Relaxed structures from a DFT study of Ti(N(CH3)2)Cp adsorbed on Si-terminated C49-TiSi2(021) (axes a < c < b)

They can include metastable forms and reference structures, such as a clean host or a free molecule. Learned potentials proposed many of the starting structures, and made any amorphous part.

A slab (C7H11NSi60Ti31), relaxed in rev-vdW-DF2 with the first 50 atoms held:
110
Lattice="11.7086 0 0 -1.6479 11.592 0 0 0 25" pbc="T T F"
Si 1.822 2.099 6
Si 10.859 4.418 6
Si 8.188 6.736 6
Si 5.517 9.055 6
Si 2.845 11.373 6
Si 8.806 2.053 6.371
Si 6.135 4.371 6.371
Si 3.464 6.689 6.371
Si 0.793 9.008 6.371
Si 9.83 11.326 6.371
Ti 7.108 0.096 7.026
Ti 4.437 2.414 7.026
Ti 1.766 4.732 7.026
Ti -0.906 7.051 7.026
Ti 8.132 9.369 7.026
Ti 11.299 2.226 7.299
Ti 8.627 4.544 7.299
Ti 5.956 6.863 7.299
Ti 3.285 9.181 7.299
Ti 0.614 11.499 7.299
Si 9.6 0.269 7.954
Si 6.929 2.587 7.954
Si 4.258 4.906 7.954
Si 1.586 7.224 7.954
Si -1.085 9.543 7.954
Si 4.876 0.222 8.325
Si 2.205 2.541 8.325
Si -0.466 4.859 8.325
Si 8.571 7.177 8.325
Si 5.9 9.496 8.325
Si 0.732 0.844 9.162
Si 9.77 3.162 9.162
Si 7.098 5.481 9.162
Si 4.427 7.799 9.162
Si 1.756 10.117 9.162
Si 7.717 0.797 9.533
Si 5.045 3.115 9.533
Si 2.374 5.434 9.533
Si -0.297 7.752 9.533
Si 8.74 10.07 9.533
Ti 3.347 1.158 10.188
Ti 0.676 3.477 10.188
Ti 9.713 5.795 10.188
Ti 7.042 8.114 10.188
Ti 4.371 10.432 10.188
Ti 10.209 0.97 10.46
Ti 7.538 3.289 10.46
Ti 4.866 5.607 10.46
Ti 2.195 7.926 10.46
Ti -0.476 10.244 10.46
Si 5.841 1.337 11.131
Si 3.174 3.651 11.13
Si 0.506 5.971 11.124
Si 9.525 8.287 11.149
Si 6.866 10.615 11.131
Si 1.152 1.324 11.515
Si 10.171 3.623 11.494
Si 7.495 5.935 11.483
Si 4.839 8.287 11.511
Si 2.17 10.598 11.529
Si 8.713 1.945 12.332
Si 6.038 4.253 12.308
Si 3.387 6.582 12.304
Si 0.698 8.893 12.314
Si 9.736 11.242 12.315
Si 3.926 1.821 12.81
Si 1.275 4.145 12.812
Si 10.355 6.482 12.823
Si 4.94 11.106 12.794
Si 7.619 8.827 12.85
Ti 11.261 2.196 13.345
Ti 8.597 4.508 13.322
Ti 5.926 6.813 13.309
Ti 3.223 9.121 13.368
Ti 0.568 11.443 13.366
Ti 10.152 9.061 13.543
Ti 6.466 2.053 13.601
Ti 3.797 4.37 13.589
Ti 1.188 6.668 13.558
Ti 7.482 11.337 13.599
Si 8.455 7.033 14.322
Si 4.807 0.137 14.372
Si 2.132 2.45 14.365
Si -0.597 4.708 14.358
Si 5.778 9.422 14.353
Si 6.219 4.475 14.611
Si 3.614 6.782 14.61
Si 9.918 11.449 14.627
Si 8.903 2.167 14.652
Si 0.78 9.038 14.663
Ti -0.779 6.907 15.726
N 8.71 7.07 16.157
H 8.77 9.199 16.255
H 8.437 4.992 16.528
H 1.63 5.084 16.597
H 6.995 6.007 16.84
H 2.107 7.723 16.769
C 8.32 8.352 16.79
H 7.222 8.475 16.765
C 8.097 5.962 16.916
C 0.964 5.827 17.029
C 1.208 7.217 17.104
C -0.299 5.571 17.634
H 10.944 4.594 17.743
C 0.092 7.836 17.738
H 8.652 8.375 17.84
H 8.364 6.032 17.98
H -0.013 8.897 17.954
C -0.815 6.809 18.094
H 9.971 6.951 18.645

A slab (C7H11NSi60Ti31), relaxed in rev-vdW-DF2 with the first 50 atoms held:
110
Lattice="11.7086 0 0 -1.6479 11.592 0 0 0 25" pbc="T T F"
Si 1.822 2.099 6
Si 10.859 4.418 6
Si 8.188 6.736 6
Si 5.517 9.055 6
Si 2.845 11.373 6
Si 8.806 2.053 6.371
Si 6.135 4.371 6.371
Si 3.464 6.689 6.371
Si 0.793 9.008 6.371
Si 9.83 11.326 6.371
Ti 7.108 0.096 7.026
Ti 4.437 2.414 7.026
Ti 1.766 4.732 7.026
Ti -0.906 7.051 7.026
Ti 8.132 9.369 7.026
Ti 11.299 2.226 7.299
Ti 8.627 4.544 7.299
Ti 5.956 6.863 7.299
Ti 3.285 9.181 7.299
Ti 0.614 11.499 7.299
Si 9.6 0.269 7.954
Si 6.929 2.587 7.954
Si 4.258 4.906 7.954
Si 1.586 7.224 7.954
Si -1.085 9.543 7.954
Si 4.876 0.222 8.325
Si 2.205 2.541 8.325
Si -0.466 4.859 8.325
Si 8.571 7.177 8.325
Si 5.9 9.496 8.325
Si 0.732 0.844 9.162
Si 9.77 3.162 9.162
Si 7.098 5.481 9.162
Si 4.427 7.799 9.162
Si 1.756 10.117 9.162
Si 7.717 0.797 9.533
Si 5.045 3.115 9.533
Si 2.374 5.434 9.533
Si -0.297 7.752 9.533
Si 8.74 10.07 9.533
Ti 3.347 1.158 10.188
Ti 0.676 3.477 10.188
Ti 9.713 5.795 10.188
Ti 7.042 8.114 10.188
Ti 4.371 10.432 10.188
Ti 10.209 0.97 10.46
Ti 7.538 3.289 10.46
Ti 4.866 5.607 10.46
Ti 2.195 7.926 10.46
Ti -0.476 10.244 10.46
Si 3.169 3.655 11.147
Si 0.511 5.965 11.149
Si 9.545 8.291 11.132
Si 6.858 10.618 11.144
Si 5.842 1.333 11.152
Si 1.109 1.34 11.479
Si 10.181 3.647 11.51
Si 7.519 5.962 11.507
Si 4.846 8.254 11.495
Si 2.154 10.542 11.474
Si 8.708 1.944 12.317
Si 6.042 4.271 12.315
Si 3.362 6.551 12.315
Si 9.719 11.207 12.306
Si 0.705 8.903 12.393
Si 3.925 1.834 12.825
Si 10.305 6.468 12.804
Si 7.641 8.78 12.79
Si 1.257 4.113 12.878
Si 4.953 11.093 12.896
Ti 0.508 11.46 13.209
Ti 11.23 2.182 13.318
Ti 8.587 4.506 13.332
Ti 5.918 6.815 13.328
Ti 3.271 9.073 13.292
Ti 6.475 2.08 13.573
Ti 3.795 4.353 13.614
Ti 1.118 6.701 13.62
Ti 10.168 9.004 13.597
Ti 7.499 11.322 13.618
Si 2.883 11.491 14.256
Si 2.122 2.342 14.416
Si -0.552 4.781 14.375
Si 8.51 7.099 14.356
Si 5.872 9.353 14.351
Si 8.888 2.164 14.63
Si 6.228 4.498 14.622
Si 3.554 6.775 14.629
Si 9.931 11.432 14.623
Si 0.943 9.161 14.775
Ti 0.597 11.471 15.979
N 4.511 0.142 16.096
H 4.46 2.272 16.052
H 6.09 1.563 16.349
H 3.291 9.69 16.525
C 5.003 1.462 16.553
H 4.689 10.793 16.678
C 3.603 10.691 16.848
H 11.121 0.613 17.148
H 10.2 9.601 17.277
C 0.386 0.233 17.449
H 4.867 1.566 17.642
C -0.895 10.451 17.567
C 1.478 1.023 17.902
H 1.506 2.109 17.946
H 3.408 10.802 17.927
C 0.414 10.39 18.101
C 2.504 0.132 18.312
H 0.976 9.482 18.303
H 3.46 0.425 18.737

A slab (C7H11NSi60Ti31), relaxed in rev-vdW-DF2 with the first 50 atoms held:
110
Lattice="11.7086 0 0 -1.6479 11.592 0 0 0 25" pbc="T T F"
Si 1.822 2.099 6
Si 10.859 4.418 6
Si 8.188 6.736 6
Si 5.517 9.055 6
Si 2.845 11.373 6
Si 8.806 2.053 6.371
Si 6.135 4.371 6.371
Si 3.464 6.689 6.371
Si 0.793 9.008 6.371
Si 9.83 11.326 6.371
Ti 7.108 0.096 7.026
Ti 4.437 2.414 7.026
Ti 1.766 4.732 7.026
Ti -0.906 7.051 7.026
Ti 8.132 9.369 7.026
Ti 11.299 2.226 7.299
Ti 8.627 4.544 7.299
Ti 5.956 6.863 7.299
Ti 3.285 9.181 7.299
Ti 0.614 11.499 7.299
Si 9.6 0.269 7.954
Si 6.929 2.587 7.954
Si 4.258 4.906 7.954
Si 1.586 7.224 7.954
Si -1.085 9.543 7.954
Si 4.876 0.222 8.325
Si 2.205 2.541 8.325
Si -0.466 4.859 8.325
Si 8.571 7.177 8.325
Si 5.9 9.496 8.325
Si 0.732 0.844 9.162
Si 9.77 3.162 9.162
Si 7.098 5.481 9.162
Si 4.427 7.799 9.162
Si 1.756 10.117 9.162
Si 7.717 0.797 9.533
Si 5.045 3.115 9.533
Si 2.374 5.434 9.533
Si -0.297 7.752 9.533
Si 8.74 10.07 9.533
Ti 3.347 1.158 10.188
Ti 0.676 3.477 10.188
Ti 9.713 5.795 10.188
Ti 7.042 8.114 10.188
Ti 4.371 10.432 10.188
Ti 10.209 0.97 10.46
Ti 7.538 3.289 10.46
Ti 4.866 5.607 10.46
Ti 2.195 7.926 10.46
Ti -0.476 10.244 10.46
Si 5.845 1.339 11.131
Si 3.169 3.66 11.123
Si 0.497 5.968 11.135
Si 9.544 8.29 11.122
Si 6.869 10.613 11.132
Si 1.148 1.319 11.504
Si 10.176 3.631 11.524
Si 7.511 5.959 11.503
Si 4.833 8.271 11.508
Si 2.166 10.586 11.508
Si 6.034 4.261 12.292
Si 3.368 6.587 12.331
Si 0.706 8.899 12.331
Si 9.736 11.21 12.294
Si 8.747 1.986 12.467
Si 3.908 1.857 12.777
Si 1.258 4.145 12.8
Si 10.293 6.468 12.798
Si 7.657 8.767 12.775
Si 4.974 11.128 12.754
Ti 11.28 2.164 13.324
Ti 8.571 4.518 13.325
Ti 5.92 6.801 13.326
Ti 0.558 11.454 13.326
Ti 3.25 9.14 13.359
Ti 6.42 2.085 13.573
Ti 3.792 4.372 13.597
Ti 1.121 6.688 13.605
Ti 10.162 9.006 13.598
Ti 7.528 11.29 13.575
Si 4.629 0.114 14.318
Si -0.569 4.745 14.319
Si 5.829 9.236 14.309
Si 2.122 2.44 14.354
Si 8.485 7.08 14.354
Si 6.208 4.459 14.605
Si 3.558 6.791 14.648
Si 0.881 9.115 14.649
Si 9.908 11.408 14.608
Si 8.601 1.827 15.007
Ti 5.184 11.361 15.452
N 9.21 2.563 16.475
H 10.916 1.33 16.662
H 7.575 3.87 16.766
H 11.239 3.074 16.858
H 9.177 4.643 16.927
C 10.506 2.267 17.063
C 8.602 3.715 17.123
H 3.563 9.337 17.121
C 4.241 10.17 17.291
H 4.503 0.334 17.388
H 6.247 9.176 17.358
C 5.655 10.087 17.4
C 3.869 11.536 17.413
C 6.701 0.709 17.584
C 6.162 11.4 17.576
H 8.855 0.075 17.697
H 6.747 1.785 17.718
H 10.406 2.17 18.16
H 8.577 3.557 18.217

A slab (C7H11NSi60Ti31), relaxed in rev-vdW-DF2 with the first 50 atoms held:
110
Lattice="11.7086 0 0 -1.6479 11.592 0 0 0 25" pbc="T T F"
Si 1.822 2.099 6
Si 10.859 4.418 6
Si 8.188 6.736 6
Si 5.517 9.055 6
Si 2.845 11.373 6
Si 8.806 2.053 6.371
Si 6.135 4.371 6.371
Si 3.464 6.689 6.371
Si 0.793 9.008 6.371
Si 9.83 11.326 6.371
Ti 7.108 0.096 7.026
Ti 4.437 2.414 7.026
Ti 1.766 4.732 7.026
Ti -0.906 7.051 7.026
Ti 8.132 9.369 7.026
Ti 11.299 2.226 7.299
Ti 8.627 4.544 7.299
Ti 5.956 6.863 7.299
Ti 3.285 9.181 7.299
Ti 0.614 11.499 7.299
Si 9.6 0.269 7.954
Si 6.929 2.587 7.954
Si 4.258 4.906 7.954
Si 1.586 7.224 7.954
Si -1.085 9.543 7.954
Si 4.876 0.222 8.325
Si 2.205 2.541 8.325
Si -0.466 4.859 8.325
Si 8.571 7.177 8.325
Si 5.9 9.496 8.325
Si 0.732 0.844 9.162
Si 9.77 3.162 9.162
Si 7.098 5.481 9.162
Si 4.427 7.799 9.162
Si 1.756 10.117 9.162
Si 7.717 0.797 9.533
Si 5.045 3.115 9.533
Si 2.374 5.434 9.533
Si -0.297 7.752 9.533
Si 8.74 10.07 9.533
Ti 3.347 1.158 10.188
Ti 0.676 3.477 10.188
Ti 9.713 5.795 10.188
Ti 7.042 8.114 10.188
Ti 4.371 10.432 10.188
Ti 10.209 0.97 10.46
Ti 7.538 3.289 10.46
Ti 4.866 5.607 10.46
Ti 2.195 7.926 10.46
Ti -0.476 10.244 10.46
Si 5.851 1.339 11.148
Si 3.175 3.66 11.134
Si 9.555 8.284 11.136
Si 6.857 10.617 11.138
Si 0.486 5.98 11.15
Si 1.15 1.326 11.515
Si 10.183 3.636 11.517
Si 7.52 5.933 11.491
Si 4.817 8.288 11.498
Si 2.167 10.595 11.514
Si 8.704 1.937 12.325
Si 6.038 4.262 12.313
Si 0.695 8.898 12.329
Si 9.742 11.218 12.326
Si 3.383 6.596 12.379
Si 7.655 8.78 12.717
Si 3.931 1.827 12.819
Si 1.256 4.15 12.813
Si 10.254 6.463 12.867
Si 4.946 11.095 12.864
Ti 5.923 6.819 13.238
Ti 11.257 2.171 13.34
Ti 8.572 4.485 13.322
Ti 3.232 9.141 13.341
Ti 0.568 11.449 13.337
Ti 6.448 2.109 13.634
Ti 3.817 4.359 13.59
Ti 1.118 6.681 13.607
Ti 10.148 9 13.627
Ti 7.496 11.312 13.603
Si 5.913 9.293 14.301
Si 4.798 0.149 14.381
Si 2.139 2.465 14.361
Si -0.551 4.759 14.362
Si 8.335 7.137 14.397
Si 8.882 2.149 14.637
Si 0.876 9.102 14.646
Si 9.917 11.419 14.641
Si 6.204 4.598 14.738
Si 3.512 6.787 14.76
Ti 5.664 7.172 16.073
N 6.333 5.076 16.558
H 8.431 5.444 16.564
H 4.349 4.386 16.926
H 5.683 10.222 16.857
H 3.298 8.977 16.984
H 7.956 3.814 17.122
C 7.68 4.884 17.137
H 5.628 3.195 17.282
C 5.361 4.266 17.335
C 5.501 9.238 17.278
C 4.238 8.592 17.371
C 6.469 8.413 17.918
H 7.532 8.628 18.01
C 4.418 7.381 18.091
H 7.702 5.234 18.181
H 3.638 6.659 18.322
H 5.365 4.575 18.392
C 5.787 7.285 18.442
H 6.244 6.481 19.01

A slab (C7H11NSi60Ti31), relaxed in rev-vdW-DF2 with the first 50 atoms held:
110
Lattice="11.7086 0 0 -1.6479 11.592 0 0 0 25" pbc="T T F"
Si 1.822 2.099 6
Si 10.859 4.418 6
Si 8.188 6.736 6
Si 5.517 9.055 6
Si 2.845 11.373 6
Si 8.806 2.053 6.371
Si 6.135 4.371 6.371
Si 3.464 6.689 6.371
Si 0.793 9.008 6.371
Si 9.83 11.326 6.371
Ti 7.108 0.096 7.026
Ti 4.437 2.414 7.026
Ti 1.766 4.732 7.026
Ti -0.906 7.051 7.026
Ti 8.132 9.369 7.026
Ti 11.299 2.226 7.299
Ti 8.627 4.544 7.299
Ti 5.956 6.863 7.299
Ti 3.285 9.181 7.299
Ti 0.614 11.499 7.299
Si 9.6 0.269 7.954
Si 6.929 2.587 7.954
Si 4.258 4.906 7.954
Si 1.586 7.224 7.954
Si -1.085 9.543 7.954
Si 4.876 0.222 8.325
Si 2.205 2.541 8.325
Si -0.466 4.859 8.325
Si 8.571 7.177 8.325
Si 5.9 9.496 8.325
Si 0.732 0.844 9.162
Si 9.77 3.162 9.162
Si 7.098 5.481 9.162
Si 4.427 7.799 9.162
Si 1.756 10.117 9.162
Si 7.717 0.797 9.533
Si 5.045 3.115 9.533
Si 2.374 5.434 9.533
Si -0.297 7.752 9.533
Si 8.74 10.07 9.533
Ti 3.347 1.158 10.188
Ti 0.676 3.477 10.188
Ti 9.713 5.795 10.188
Ti 7.042 8.114 10.188
Ti 4.371 10.432 10.188
Ti 10.209 0.97 10.46
Ti 7.538 3.289 10.46
Ti 4.866 5.607 10.46
Ti 2.195 7.926 10.46
Ti -0.476 10.244 10.46
Si 5.845 1.339 11.132
Si 3.169 3.66 11.123
Si 0.497 5.968 11.135
Si 9.544 8.289 11.123
Si 6.869 10.612 11.132
Si 1.148 1.319 11.504
Si 10.176 3.631 11.524
Si 7.511 5.959 11.503
Si 4.833 8.271 11.508
Si 2.166 10.586 11.508
Si 6.034 4.261 12.293
Si 3.369 6.587 12.331
Si 0.705 8.899 12.331
Si 9.736 11.21 12.294
Si 8.747 1.985 12.467
Si 3.908 1.858 12.777
Si 1.259 4.145 12.8
Si 10.293 6.467 12.799
Si 7.657 8.767 12.775
Si 4.974 11.128 12.754
Ti 11.281 2.165 13.324
Ti 8.57 4.518 13.325
Ti 5.92 6.801 13.326
Ti 0.558 11.454 13.326
Ti 3.25 9.14 13.359
Ti 6.421 2.086 13.573
Ti 3.792 4.372 13.598
Ti 1.121 6.688 13.605
Ti 10.161 9.006 13.598
Ti 7.528 11.289 13.574
Si 4.63 0.114 14.317
Si -0.568 4.745 14.32
Si 5.829 9.235 14.311
Si 2.122 2.441 14.354
Si 8.485 7.08 14.354
Si 6.207 4.459 14.605
Si 3.558 6.791 14.648
Si 0.881 9.115 14.649
Si 9.908 11.408 14.607
Si 8.603 1.825 15.007
Ti 5.183 11.362 15.452
N 9.219 2.554 16.475
H 10.885 1.272 16.687
H 7.621 3.912 16.744
H 11.26 3.007 16.872
H 9.244 4.638 16.906
C 10.501 2.224 17.077
C 8.641 3.729 17.108
H 3.551 9.349 17.123
C 4.231 10.181 17.292
H 4.499 0.35 17.38
H 6.233 9.179 17.367
C 5.644 10.093 17.405
C 3.864 11.548 17.409
C 6.698 0.718 17.581
C 6.156 11.405 17.578
H 8.85 0.076 17.702
H 6.749 1.794 17.71
H 10.389 2.14 18.174
H 8.605 3.584 18.204
